Relaxed structures from a DFT study of these cases:
- Mo(CO)6 adsorbed on a full inhibitor layer of HCOOH (bound by HCOOH → CHO2* + ½ H2; 7.2 per nm²) on bare Mo(110)
- the reaction [CHO2]* + Mo(CO)6 → [CHO2]Mo(CO)5* + CO at a full inhibitor layer of HCOOH (bound by HCOOH → CHO2* + ½ H2; 7.2 per nm²) on bare Mo(110)
- the reaction Mo(CO)6 → Mo(CO)5* + CO* at a full inhibitor layer of HCOOH (bound by HCOOH → CHO2* + ½ H2; 7.2 per nm²) on bare Mo(110)
- Mo(CO)6 adsorbed on a full inhibitor layer of HCOOH (bound by HCOOH → CHO2* + ½ H2; 7.2 per nm²), less one molecule per cell, on bare Mo(110)
- the reaction [CHO2]* + Mo(CO)6 → [CHO2]Mo(CO)5* + CO at a full inhibitor layer of HCOOH (bound by HCOOH → CHO2* + ½ H2; 7.2 per nm²), less one molecule per cell, on bare Mo(110)
- the reaction Mo(CO)6 → Mo(CO)5* + CO* at a full inhibitor layer of HCOOH (bound by HCOOH → CHO2* + ½ H2; 7.2 per nm²), less one molecule per cell, on bare Mo(110)

They can include metastable forms and reference structures, such as a clean host or a free molecule. Learned potentials proposed many of the starting structures, and made any amorphous part.

A slab (C10H10Mo88O20), relaxed in r2SCAN+rVV10 with the first 44 atoms held:
128
Lattice="12.9631 0 0 -6.1003 11.8623 0 0 0 25" pbc="T T F"
Mo 6.482 0 6
Mo 9.15 0.539 6
Mo 11.819 1.078 6
Mo 1.525 1.618 6
Mo 4.194 2.157 6
Mo 6.863 2.696 6
Mo 9.532 3.235 6
Mo -0.762 3.774 6
Mo 1.906 4.314 6
Mo 4.575 4.853 6
Mo 7.244 5.392 6
Mo -3.05 5.931 6
Mo -0.381 6.47 6
Mo 2.288 7.01 6
Mo 4.957 7.549 6
Mo 7.625 8.088 6
Mo -2.669 8.627 6
Mo 0 9.166 6
Mo 2.669 9.706 6
Mo 5.338 10.245 6
Mo -4.957 10.784 6
Mo -2.288 11.323 6
Mo 0 0 8.223
Mo 2.669 0.539 8.223
Mo 5.338 1.078 8.223
Mo 8.007 1.618 8.223
Mo 10.676 2.157 8.223
Mo 0.381 2.696 8.223
Mo 3.05 3.235 8.223
Mo 5.719 3.774 8.223
Mo 8.388 4.314 8.223
Mo -1.906 4.853 8.223
Mo 0.763 5.392 8.223
Mo 3.431 5.931 8.223
Mo 6.1 6.47 8.223
Mo 8.769 7.01 8.223
Mo -1.525 7.549 8.223
Mo 1.144 8.088 8.223
Mo 3.813 8.627 8.223
Mo 6.482 9.166 8.223
Mo -3.813 9.706 8.223
Mo -1.144 10.245 8.223
Mo 1.525 10.784 8.223
Mo 4.194 11.323 8.223
Mo 11.823 1.082 10.426
Mo 4.187 2.135 10.433
Mo 6.853 2.7 10.443
Mo 7.261 5.405 10.444
Mo 4.941 7.532 10.439
Mo 7.617 8.094 10.444
Mo -2.665 8.619 10.446
Mo 9.144 0.55 10.458
Mo 1.518 1.627 10.454
Mo 9.537 3.232 10.456
Mo -0.771 3.775 10.459
Mo 1.907 4.304 10.455
Mo 4.58 4.85 10.454
Mo 9.904 5.936 10.454
Mo -0.375 6.466 10.453
Mo 2.281 7.013 10.452
Mo -0.006 9.166 10.451
Mo 2.674 9.703 10.451
Mo 5.338 10.251 10.459
Mo -4.942 10.802 10.452
Mo -2.284 11.325 10.458
Mo 0.389 11.859 10.461
Mo 5.7 3.753 12.521
Mo 6.473 9.13 12.5
Mo 2.697 0.524 12.629
Mo 5.318 1.097 12.645
Mo 0.402 2.659 12.646
Mo 3.052 3.267 12.637
Mo 8.345 4.303 12.629
Mo -1.868 4.852 12.638
Mo 0.752 5.417 12.636
Mo 3.455 5.936 12.621
Mo 6.091 6.484 12.633
Mo -1.564 7.536 12.633
Mo 1.185 8.108 12.634
Mo 3.811 8.643 12.646
Mo -3.872 9.705 12.617
Mo -1.146 10.22 12.637
Mo 1.483 10.781 12.644
Mo 4.239 11.348 12.609
Mo 8.008 1.635 12.656
Mo 10.681 2.143 12.659
Mo 8.767 7 12.66
Mo -6.041 11.843 12.655
O 2.915 0.518 14.736
O 5.096 0.979 14.739
O 7.925 1.374 14.725
O 10.777 2.401 14.727
O 0.662 2.809 14.732
O 2.843 3.289 14.738
O 8.3 4.515 14.731
O -1.868 4.612 14.73
O 0.874 5.683 14.719
O 3.643 6.077 14.725
O 5.861 6.29 14.736
O 8.651 6.721 14.724
O -1.588 7.748 14.73
O 1.201 7.893 14.734
O 4.151 8.937 14.723
O -4.301 9.76 14.718
O -1.337 9.967 14.726
O 1.483 11.029 14.735
O 4.244 11.168 14.715
O 7.073 11.363 14.729
C 7.738 0.277 15.309
C 4.014 0.711 15.319
C 1.741 3.087 15.314
C 10.956 3.501 15.308
C 8.458 5.624 15.307
C 4.744 6.2 15.314
C 1.064 6.78 15.305
C -1.5 8.861 15.307
C 4.214 10.06 15.299
C -5.087 10.567 15.286
H 7.713 0.288 16.405
H 4.026 0.651 16.414
H 1.723 3.15 16.409
H 10.989 3.491 16.404
H 8.428 5.635 16.403
H 4.739 6.221 16.411
H 1.11 6.765 16.4
H -1.572 8.873 16.402
H 4.255 10.059 16.396
H -5.088 10.561 16.384

A slab (C16H10Mo89O26), relaxed in r2SCAN+rVV10 with the first 44 atoms held:
141
Lattice="12.9631 0 0 -6.1003 11.8623 0 0 0 27.5" pbc="T T F"
Mo 6.482 0 6
Mo 9.15 0.539 6
Mo 11.819 1.078 6
Mo 1.525 1.618 6
Mo 4.194 2.157 6
Mo 6.863 2.696 6
Mo 9.532 3.235 6
Mo -0.762 3.774 6
Mo 1.906 4.314 6
Mo 4.575 4.853 6
Mo 7.244 5.392 6
Mo -3.05 5.931 6
Mo -0.381 6.47 6
Mo 2.288 7.01 6
Mo 4.957 7.549 6
Mo 7.625 8.088 6
Mo -2.669 8.627 6
Mo 0 9.166 6
Mo 2.669 9.706 6
Mo 5.338 10.245 6
Mo -4.957 10.784 6
Mo -2.288 11.323 6
Mo 0 0 8.223
Mo 2.669 0.539 8.223
Mo 5.338 1.078 8.223
Mo 8.007 1.618 8.223
Mo 10.676 2.157 8.223
Mo 0.381 2.696 8.223
Mo 3.05 3.235 8.223
Mo 5.719 3.774 8.223
Mo 8.388 4.314 8.223
Mo -1.906 4.853 8.223
Mo 0.763 5.392 8.223
Mo 3.431 5.931 8.223
Mo 6.1 6.47 8.223
Mo 8.769 7.01 8.223
Mo -1.525 7.549 8.223
Mo 1.144 8.088 8.223
Mo 3.813 8.627 8.223
Mo 6.482 9.166 8.223
Mo -3.813 9.706 8.223
Mo -1.144 10.245 8.223
Mo 1.525 10.784 8.223
Mo 4.194 11.323 8.223
Mo 11.831 1.075 10.441
Mo 1.543 1.637 10.438
Mo 4.202 2.155 10.449
Mo 1.906 4.311 10.449
Mo 4.577 4.86 10.449
Mo -0.38 6.473 10.449
Mo 4.956 7.538 10.447
Mo 7.641 8.071 10.416
Mo 5.305 10.25 10.407
Mo -2.294 11.323 10.447
Mo 9.145 0.548 10.454
Mo 6.855 2.696 10.451
Mo 9.541 3.228 10.452
Mo -0.767 3.776 10.453
Mo 7.248 5.386 10.461
Mo 9.908 5.931 10.458
Mo 2.282 7.016 10.453
Mo -2.671 8.626 10.465
Mo -0.006 9.171 10.454
Mo 2.675 9.701 10.46
Mo -4.955 10.789 10.453
Mo 0.386 11.855 10.452
Mo 0.004 0.012 12.533
Mo 6.514 9.133 12.549
Mo 2.666 0.526 12.63
Mo 5.283 1.065 12.633
Mo 8.049 1.613 12.631
Mo 0.401 2.677 12.628
Mo 3.027 3.253 12.629
Mo 5.728 3.742 12.642
Mo 8.347 4.301 12.637
Mo -1.869 4.852 12.633
Mo 0.749 5.414 12.638
Mo 3.455 5.929 12.622
Mo -1.56 7.552 12.646
Mo 1.184 8.086 12.634
Mo -1.108 10.239 12.645
Mo 1.493 10.792 12.637
Mo 4.274 11.323 12.615
Mo 10.68 2.153 12.661
Mo 6.07 6.467 12.665
Mo 8.777 6.997 12.655
Mo 3.796 8.659 12.666
Mo -3.852 9.712 12.665
C 6.677 8.886 14.491
O 2.401 0.319 14.722
O 5.247 1.26 14.728
O 8.022 1.392 14.718
O 10.79 2.408 14.717
O 0.61 2.763 14.717
O 2.801 3.158 14.717
O 5.59 3.463 14.714
O 8.37 4.516 14.718
O -1.845 4.615 14.724
O 0.88 5.651 14.714
O 3.633 5.984 14.717
O 5.844 6.227 14.742
O 8.713 6.721 14.727
O -1.521 7.8 14.726
O 1.211 7.855 14.72
O -1.077 9.987 14.72
O 1.543 11.055 14.718
O 4.296 11.152 14.716
O 3.826 8.968 14.754
O -3.755 9.955 14.774
C 7.832 0.293 15.301
C 5.387 2.372 15.304
C 1.706 2.963 15.304
C 10.979 3.505 15.304
C 8.559 5.614 15.305
C 4.736 6.067 15.316
C 1.083 6.745 15.301
C -1.276 8.891 15.307
C 4.017 10.077 15.314
C -3.716 11.079 15.332
O 6.711 8.76 15.657
H 7.832 0.293 16.397
H 5.336 2.39 16.399
H 1.703 2.966 16.399
H 11.019 3.491 16.398
H 8.606 5.602 16.397
H 4.73 5.995 16.408
H 1.147 6.734 16.395
H -1.234 8.886 16.4
H 3.945 10.116 16.404
H -3.705 11.109 16.428
Mo 6.703 8.674 17.903
C 6.512 10.724 17.894
O 12.5 -0.001 17.953
C -4.216 8.783 17.951
C 6.821 6.649 18.061
C 4.686 8.402 18.05
O -3.078 8.813 18.082
O 3.574 8.182 18.226
O 6.837 5.518 18.257
C 6.735 8.736 19.858
O 6.756 8.779 21.009

A slab (C16H10Mo89O26), relaxed in r2SCAN+rVV10 with the first 44 atoms held:
141
Lattice="12.9631 0 0 -6.1003 11.8623 0 0 0 27.5" pbc="T T F"
Mo 6.482 0 6
Mo 9.15 0.539 6
Mo 11.819 1.078 6
Mo 1.525 1.618 6
Mo 4.194 2.157 6
Mo 6.863 2.696 6
Mo 9.532 3.235 6
Mo -0.762 3.774 6
Mo 1.906 4.314 6
Mo 4.575 4.853 6
Mo 7.244 5.392 6
Mo -3.05 5.931 6
Mo -0.381 6.47 6
Mo 2.288 7.01 6
Mo 4.957 7.549 6
Mo 7.625 8.088 6
Mo -2.669 8.627 6
Mo 0 9.166 6
Mo 2.669 9.706 6
Mo 5.338 10.245 6
Mo -4.957 10.784 6
Mo -2.288 11.323 6
Mo 0 0 8.223
Mo 2.669 0.539 8.223
Mo 5.338 1.078 8.223
Mo 8.007 1.618 8.223
Mo 10.676 2.157 8.223
Mo 0.381 2.696 8.223
Mo 3.05 3.235 8.223
Mo 5.719 3.774 8.223
Mo 8.388 4.314 8.223
Mo -1.906 4.853 8.223
Mo 0.763 5.392 8.223
Mo 3.431 5.931 8.223
Mo 6.1 6.47 8.223
Mo 8.769 7.01 8.223
Mo -1.525 7.549 8.223
Mo 1.144 8.088 8.223
Mo 3.813 8.627 8.223
Mo 6.482 9.166 8.223
Mo -3.813 9.706 8.223
Mo -1.144 10.245 8.223
Mo 1.525 10.784 8.223
Mo 4.194 11.323 8.223
Mo 11.831 1.075 10.441
Mo 1.543 1.637 10.438
Mo 4.202 2.155 10.45
Mo 1.906 4.311 10.449
Mo 4.578 4.86 10.449
Mo -0.381 6.472 10.449
Mo 4.956 7.538 10.447
Mo 7.641 8.07 10.415
Mo 5.305 10.25 10.407
Mo -2.294 11.323 10.447
Mo 9.145 0.548 10.454
Mo 6.855 2.695 10.451
Mo 9.54 3.228 10.452
Mo -0.767 3.776 10.452
Mo 7.248 5.386 10.461
Mo 9.908 5.931 10.458
Mo 2.282 7.016 10.453
Mo -2.671 8.627 10.466
Mo -0.006 9.171 10.454
Mo 2.675 9.702 10.46
Mo -4.955 10.789 10.453
Mo 0.386 11.855 10.452
Mo 0.004 0.011 12.533
Mo 6.514 9.133 12.548
Mo 2.666 0.526 12.629
Mo 5.283 1.066 12.632
Mo 8.048 1.612 12.631
Mo 0.401 2.677 12.627
Mo 3.026 3.254 12.629
Mo 5.729 3.742 12.641
Mo 8.345 4.302 12.637
Mo -1.869 4.852 12.633
Mo 0.748 5.414 12.638
Mo 3.456 5.929 12.621
Mo -1.561 7.551 12.646
Mo 1.184 8.085 12.634
Mo -1.108 10.239 12.644
Mo 1.493 10.794 12.637
Mo 4.273 11.322 12.616
Mo 10.68 2.154 12.66
Mo 6.069 6.468 12.665
Mo 8.778 6.998 12.656
Mo 3.795 8.66 12.666
Mo -3.853 9.711 12.665
C 6.678 8.889 14.491
O 2.405 0.319 14.722
O 5.247 1.262 14.728
O 8.022 1.392 14.719
O 10.79 2.408 14.716
O 0.61 2.761 14.716
O 2.8 3.158 14.717
O 5.59 3.464 14.713
O 8.369 4.517 14.719
O -1.845 4.615 14.724
O 0.879 5.65 14.713
O 3.632 5.985 14.716
O 5.843 6.23 14.742
O 8.713 6.722 14.727
O -1.52 7.801 14.725
O 1.212 7.854 14.72
O -1.074 9.988 14.719
O 1.543 11.055 14.718
O 4.297 11.151 14.716
O 3.827 8.967 14.754
O -3.753 9.954 14.773
C 7.831 0.293 15.301
C 5.387 2.373 15.304
C 1.705 2.962 15.303
C 10.979 3.505 15.304
C 8.559 5.616 15.305
C 4.734 6.071 15.316
C 1.082 6.745 15.301
C -1.271 8.891 15.306
C 4.019 10.077 15.314
C -3.712 11.078 15.332
O 6.711 8.765 15.657
H 7.83 0.293 16.397
H 5.335 2.392 16.398
H 1.702 2.963 16.399
H 11.019 3.491 16.398
H 8.606 5.604 16.398
H 4.726 6.003 16.408
H 1.146 6.733 16.394
H -1.224 8.886 16.398
H 3.95 10.116 16.405
H -3.7 11.107 16.428
C -4.19 8.738 17.93
Mo 6.727 8.673 17.903
C 6.58 10.727 17.9
O 12.601 0.004 17.962
C 6.809 6.646 18.054
C 4.707 8.435 18.073
O -3.052 8.74 18.06
O 6.812 5.514 18.246
O 3.594 8.234 18.267
C 6.785 8.728 19.857
O 6.822 8.767 21.008

A slab (C16H10Mo89O26), relaxed in r2SCAN+rVV10 with the first 44 atoms held:
141
Lattice="12.9631 0 0 -6.1003 11.8623 0 0 0 27.5" pbc="T T F"
Mo 6.482 0 6
Mo 9.15 0.539 6
Mo 11.819 1.078 6
Mo 1.525 1.618 6
Mo 4.194 2.157 6
Mo 6.863 2.696 6
Mo 9.532 3.235 6
Mo -0.762 3.774 6
Mo 1.906 4.314 6
Mo 4.575 4.853 6
Mo 7.244 5.392 6
Mo -3.05 5.931 6
Mo -0.381 6.47 6
Mo 2.288 7.01 6
Mo 4.957 7.549 6
Mo 7.625 8.088 6
Mo -2.669 8.627 6
Mo 0 9.166 6
Mo 2.669 9.706 6
Mo 5.338 10.245 6
Mo -4.957 10.784 6
Mo -2.288 11.323 6
Mo 0 0 8.223
Mo 2.669 0.539 8.223
Mo 5.338 1.078 8.223
Mo 8.007 1.618 8.223
Mo 10.676 2.157 8.223
Mo 0.381 2.696 8.223
Mo 3.05 3.235 8.223
Mo 5.719 3.774 8.223
Mo 8.388 4.314 8.223
Mo -1.906 4.853 8.223
Mo 0.763 5.392 8.223
Mo 3.431 5.931 8.223
Mo 6.1 6.47 8.223
Mo 8.769 7.01 8.223
Mo -1.525 7.549 8.223
Mo 1.144 8.088 8.223
Mo 3.813 8.627 8.223
Mo 6.482 9.166 8.223
Mo -3.813 9.706 8.223
Mo -1.144 10.245 8.223
Mo 1.525 10.784 8.223
Mo 4.194 11.323 8.223
Mo 9.131 0.545 10.441
Mo 11.822 1.074 10.44
Mo 1.547 1.627 10.445
Mo 4.218 2.174 10.438
Mo 1.909 4.312 10.445
Mo 9.91 5.931 10.448
Mo -0.376 6.474 10.448
Mo 2.66 9.695 10.435
Mo 5.323 10.233 10.446
Mo -4.964 10.767 10.443
Mo -2.294 11.333 10.445
Mo 0.386 11.856 10.449
Mo 6.862 2.696 10.453
Mo 9.544 3.232 10.458
Mo -0.764 3.775 10.453
Mo 4.576 4.86 10.45
Mo 7.251 5.386 10.451
Mo 2.281 7.017 10.453
Mo 4.949 7.543 10.453
Mo 7.619 8.092 10.455
Mo -2.668 8.628 10.458
Mo -0.015 9.175 10.453
Mo 2.695 0.538 12.539
Mo 0.044 0.067 12.561
Mo 5.293 1.07 12.628
Mo 8.045 1.603 12.638
Mo 0.415 2.703 12.623
Mo 3.037 3.242 12.635
Mo 5.735 3.739 12.641
Mo 8.36 4.302 12.633
Mo -1.865 4.874 12.63
Mo 0.75 5.417 12.64
Mo 3.457 5.901 12.622
Mo 6.085 6.465 12.635
Mo 8.77 6.99 12.634
Mo -1.575 7.562 12.64
Mo 1.186 8.099 12.632
Mo 6.478 9.12 12.633
Mo -3.855 9.742 12.638
Mo 4.2 11.302 12.592
Mo 10.663 2.173 12.672
Mo 3.795 8.647 12.696
Mo -1.13 10.256 12.658
Mo 1.501 10.77 12.66
C 5.363 11.738 14.149
O 5.242 1.262 14.724
O 8.025 1.364 14.728
O 10.757 2.511 14.729
O 0.581 2.798 14.715
O 2.795 2.997 14.721
O 5.593 3.465 14.714
O 8.344 4.532 14.718
O -1.854 4.709 14.714
O 0.873 5.656 14.713
O 3.67 5.902 14.724
O 5.859 6.311 14.714
O 8.64 6.743 14.708
O -1.587 7.807 14.722
O 1.177 7.865 14.73
O 3.869 8.733 14.699
O 6.717 9.149 14.712
O -4.08 9.66 14.725
O -1.236 10.009 14.721
O 1.647 11.013 14.731
O 12.39 0.081 14.881
C 7.892 0.258 15.315
C 5.392 2.371 15.304
C 1.682 2.901 15.31
C 10.96 3.607 15.309
C 8.461 5.644 15.298
C 4.772 6.078 15.304
C 1.042 6.754 15.305
C -1.438 8.914 15.307
C 7.797 9.389 15.308
C 3.838 9.216 15.871
O 4.285 10.323 16.195
H 7.905 0.252 16.41
H 5.348 2.384 16.398
H 1.679 2.89 16.404
H 10.996 3.604 16.402
H 8.411 5.657 16.392
H 4.791 6.028 16.399
H 1.07 6.739 16.4
H -1.48 8.924 16.401
H 7.797 9.365 16.402
H 3.386 8.557 16.633
O 0.712 0.505 17.575
C 12.657 0.002 17.742
O 9.56 2.065 17.855
C 10.004 1.009 17.952
Mo 4.755 11.043 18.269
C 5.677 9.255 18.622
O 6.221 8.263 18.82
C 2.98 10.323 18.98
O 1.995 9.954 19.438
C 5.166 11.62 20.101
O 11.504 0.082 21.182

A slab (C15H10Mo89O25), relaxed in r2SCAN+rVV10 with the first 44 atoms held:
139
Lattice="12.9631 0 0 -6.1003 11.8623 0 0 0 27.5" pbc="T T F"
Mo 6.482 0 6
Mo 9.15 0.539 6
Mo 11.819 1.078 6
Mo 1.525 1.618 6
Mo 4.194 2.157 6
Mo 6.863 2.696 6
Mo 9.532 3.235 6
Mo -0.762 3.774 6
Mo 1.906 4.314 6
Mo 4.575 4.853 6
Mo 7.244 5.392 6
Mo -3.05 5.931 6
Mo -0.381 6.47 6
Mo 2.288 7.01 6
Mo 4.957 7.549 6
Mo 7.625 8.088 6
Mo -2.669 8.627 6
Mo 0 9.166 6
Mo 2.669 9.706 6
Mo 5.338 10.245 6
Mo -4.957 10.784 6
Mo -2.288 11.323 6
Mo 0 0 8.223
Mo 2.669 0.539 8.223
Mo 5.338 1.078 8.223
Mo 8.007 1.618 8.223
Mo 10.676 2.157 8.223
Mo 0.381 2.696 8.223
Mo 3.05 3.235 8.223
Mo 5.719 3.774 8.223
Mo 8.388 4.314 8.223
Mo -1.906 4.853 8.223
Mo 0.763 5.392 8.223
Mo 3.431 5.931 8.223
Mo 6.1 6.47 8.223
Mo 8.769 7.01 8.223
Mo -1.525 7.549 8.223
Mo 1.144 8.088 8.223
Mo 3.813 8.627 8.223
Mo 6.482 9.166 8.223
Mo -3.813 9.706 8.223
Mo -1.144 10.245 8.223
Mo 1.525 10.784 8.223
Mo 4.194 11.323 8.223
Mo 4.216 2.172 10.437
Mo 1.909 4.313 10.442
Mo 4.578 4.858 10.447
Mo 7.253 5.383 10.447
Mo 9.907 5.932 10.443
Mo -0.376 6.475 10.442
Mo 2.279 7.015 10.443
Mo 4.961 7.541 10.446
Mo 2.671 9.703 10.44
Mo -4.98 10.769 10.446
Mo -2.3 11.329 10.442
Mo 9.154 0.534 10.477
Mo 11.822 1.073 10.455
Mo 1.537 1.622 10.45
Mo 6.865 2.69 10.453
Mo 9.54 3.222 10.453
Mo -0.763 3.775 10.451
Mo 7.621 8.097 10.454
Mo -2.67 8.629 10.454
Mo -0.013 9.177 10.451
Mo 5.322 10.251 10.464
Mo 0.388 11.858 10.455
Mo 2.67 0.526 12.515
Mo -0.008 0.027 12.607
Mo 5.282 1.076 12.618
Mo 0.414 2.706 12.614
Mo 3.04 3.249 12.618
Mo 5.739 3.743 12.64
Mo 8.357 4.295 12.632
Mo -1.869 4.869 12.603
Mo 0.757 5.429 12.633
Mo 3.453 5.902 12.621
Mo 6.083 6.468 12.624
Mo 8.778 6.977 12.63
Mo -1.567 7.561 12.631
Mo 1.175 8.099 12.622
Mo 3.814 8.639 12.601
Mo 6.494 9.145 12.647
Mo -3.847 9.732 12.639
Mo 1.486 10.781 12.633
Mo 8.056 1.603 12.659
Mo 10.667 2.161 12.661
Mo -1.158 10.252 12.656
Mo 4.231 11.31 12.664
O 5.201 1.278 14.722
O 7.974 1.327 14.742
O 10.835 2.5 14.711
O 0.609 2.886 14.712
O 2.823 3.089 14.723
O 5.6 3.474 14.715
O 8.364 4.509 14.72
O -1.812 4.708 14.69
O 0.89 5.687 14.711
O 3.673 5.949 14.714
O 5.865 6.343 14.71
O 8.656 6.721 14.711
O -1.577 7.786 14.718
O 1.186 7.897 14.72
O 3.861 8.743 14.666
O 6.727 9.168 14.748
O -4.047 9.583 14.722
O -1.272 9.997 14.719
O 1.424 11.002 14.722
O 0.033 0.223 14.871
O 4.138 10.918 15.116
C 7.69 0.239 15.31
C 5.371 2.385 15.301
C 1.709 3.032 15.304
C 11.075 3.601 15.278
C 8.482 5.62 15.299
C 4.772 6.134 15.297
C 1.063 6.786 15.298
C -1.449 8.896 15.301
C 7.844 9.292 15.317
C 3.838 9.723 15.431
C 12.407 0.312 15.864
H 7.578 0.249 16.4
H 5.321 2.4 16.396
H 1.696 3.098 16.398
H -1.737 3.596 16.361
H 8.437 5.63 16.394
H 4.78 6.115 16.392
H 1.105 6.774 16.393
H -1.488 8.904 16.396
H 7.889 9.154 16.4
H 3.527 9.519 16.462
C 9.831 1.651 17.235
Mo 4.899 11.816 17.287
O 9.142 2.543 17.436
C 5.862 10.127 17.847
O 6.355 9.199 18.315
C 3.353 11.088 18.383
C 11.848 0.778 18.84
O 2.488 10.642 18.991
O -0.602 1.276 19.744
